Relaxed structures from a DFT study of these cases:
- a 2-atom Pt cluster on bare β-Mo2N(001)
- a single Pt adatom on bare β-Mo2N(001)
- a 3-atom Pt cluster on bare β-Mo2N(001)
- a 4-atom Pt cluster on bare β-Mo2N(001)
- a 5-atom Pt cluster on bare β-Mo2N(001)
- a 6-atom Pt cluster on bare β-Mo2N(001)

They can include metastable forms and reference structures, such as a clean host or a free molecule. Learned potentials proposed many of the starting structures, and made any amorphous part.

A slab (Mo64N32Pt6), relaxed in RPBE with the first 48 atoms held:
102
Lattice="12.0144 0 0 0 12.0144 0 0 0 24.9" pbc="T T F"
Mo 3.004 0 2
Mo 9.011 0 2
Mo 0 3.004 2
Mo 6.007 3.004 2
Mo 3.004 6.007 2
Mo 9.011 6.007 2
Mo 0 9.011 2
Mo 6.007 9.011 2
N 4.505 1.502 2.11
N 10.513 1.502 2.11
N 1.502 4.505 2.11
N 7.509 4.505 2.11
N 4.505 7.509 2.11
N 10.513 7.509 2.11
N 1.502 10.513 2.11
N 7.509 10.513 2.11
Mo 0 0 2.221
Mo 6.007 0 2.221
Mo 3.004 3.004 2.221
Mo 9.011 3.004 2.221
Mo 0 6.007 2.221
Mo 6.007 6.007 2.221
Mo 3.004 9.011 2.221
Mo 9.011 9.011 2.221
Mo 1.502 1.502 3.975
Mo 7.509 1.502 3.975
Mo 4.505 4.505 3.975
Mo 10.513 4.505 3.975
Mo 1.502 7.509 3.975
Mo 7.509 7.509 3.975
Mo 4.505 10.513 3.975
Mo 10.513 10.513 3.975
N 3.004 0 4.085
N 9.011 0 4.085
N 0 3.004 4.085
N 6.007 3.004 4.085
N 3.004 6.007 4.085
N 9.011 6.007 4.085
N 0 9.011 4.085
N 6.007 9.011 4.085
Mo 4.505 1.502 4.196
Mo 10.513 1.502 4.196
Mo 1.502 4.505 4.196
Mo 7.509 4.505 4.196
Mo 4.505 7.509 4.196
Mo 10.513 7.509 4.196
Mo 1.502 10.513 4.196
Mo 7.509 10.513 4.196
Mo 6.006 0.001 6.077
N 1.501 1.514 6.119
N 7.505 1.498 6.133
N 4.494 4.506 6.119
N 10.508 4.501 6.112
N 1.506 7.514 6.112
N 7.521 7.508 6.118
N 4.509 10.517 6.132
N 10.514 10.501 6.118
Mo -0.001 0 6.188
Mo 8.995 2.986 6.246
Mo 0 6.007 6.216
Mo 6.007 6.008 6.187
Mo 3.021 9.027 6.246
Mo 9.042 0.016 6.297
Mo 0.035 3.045 6.324
Mo 2.996 3.011 6.261
Mo 6.024 3.036 6.297
Mo 2.962 5.973 6.325
Mo 9.052 6.042 6.324
Mo 5.99 8.979 6.297
Mo 9.019 9.003 6.259
Mo 11.98 8.969 6.325
Mo 2.972 11.999 6.296
N 6.004 0.002 8.117
Mo 10.511 1.463 8.1
Mo 1.501 4.506 8.068
Mo 7.473 4.505 8.097
Mo 10.536 4.527 8.111
Mo 1.481 7.485 8.111
Mo 4.543 7.51 8.099
Mo 10.514 7.508 8.068
Mo 1.505 10.55 8.098
Mo 1.604 1.457 8.16
Mo 7.63 1.621 8.183
Mo 4.549 4.406 8.159
Mo 7.465 7.611 8.159
Mo 4.384 10.395 8.182
Mo 10.408 10.558 8.16
N 0 -0.001 8.334
Mo 4.556 1.449 8.278
N 6.009 6.007 8.335
Mo 7.457 10.568 8.28
N 2.945 3.064 8.446
N 9.097 3.089 8.434
N 2.919 8.924 8.433
N 9.07 8.951 8.446
N 0 6.007 8.474
Pt 9.051 0.081 9.91
Pt 6.088 3.044 9.905
Pt 5.926 8.97 9.906
Pt 2.963 11.932 9.909
Pt 6.903 11.116 10.943
Pt 5.091 0.916 10.963
